Relaxed point defects in IrOs7Ti4Si4 (P-43m)

Each is one defect in a periodic cell, named by the atoms that it adds and removes. Nearby atoms may have rearranged, and its site needn't be the most stable one. Unless it was free, the lattice is the bulk crystal's, which may come from another functional.

One interstitial H atom (HIr2Os14Si8Ti8), relaxed in r2SCAN with the lattice free:
33
Lattice="-6.1155 -5.9838 0.0509 0 6.0346 -6.0346 0 -5.9329 -5.9329" pbc="T T T"
Ti -4.578 -4.46 -10.488
Ti -1.591 -1.418 -10.44
Os -6.093 -5.924 -8.936
Os -6.096 -2.915 -8.943
Os -3.091 -2.915 -8.943
Os -0.037 -2.915 -8.943
Os -3.054 0.091 -8.945
Si -4.57 -4.399 -7.459
Si -1.523 -1.454 -7.482
Ti -1.472 1.569 -7.494
Ti -4.583 -7.423 -7.416
Ti -1.591 -4.412 -7.445
Ti -4.578 -1.37 -7.398
H -4.512 0.051 -5.976
Os -2.843 0.051 -5.976
Os -3.054 3.02 -6.016
Os -6.093 -8.943 -5.917
Ir -6.065 -5.932 -5.926
Os -3.16 -5.932 -5.926
Ir -0.326 -5.932 -5.926
Os -6.093 -2.922 -5.934
Os -3.054 -2.917 -5.937
Ti -1.472 -1.466 -4.459
Si -1.523 1.556 -4.471
Si -4.57 -7.466 -4.392
Ti -4.583 -4.441 -4.435
Si -1.559 -4.432 -4.425
Si -4.579 -1.528 -4.397
Os -3.031 -2.966 -2.959
Os -3.054 0.012 -3.008
Os -6.093 -5.941 -2.915
Si -4.579 -4.404 -1.521
Si -1.559 -1.5 -1.493
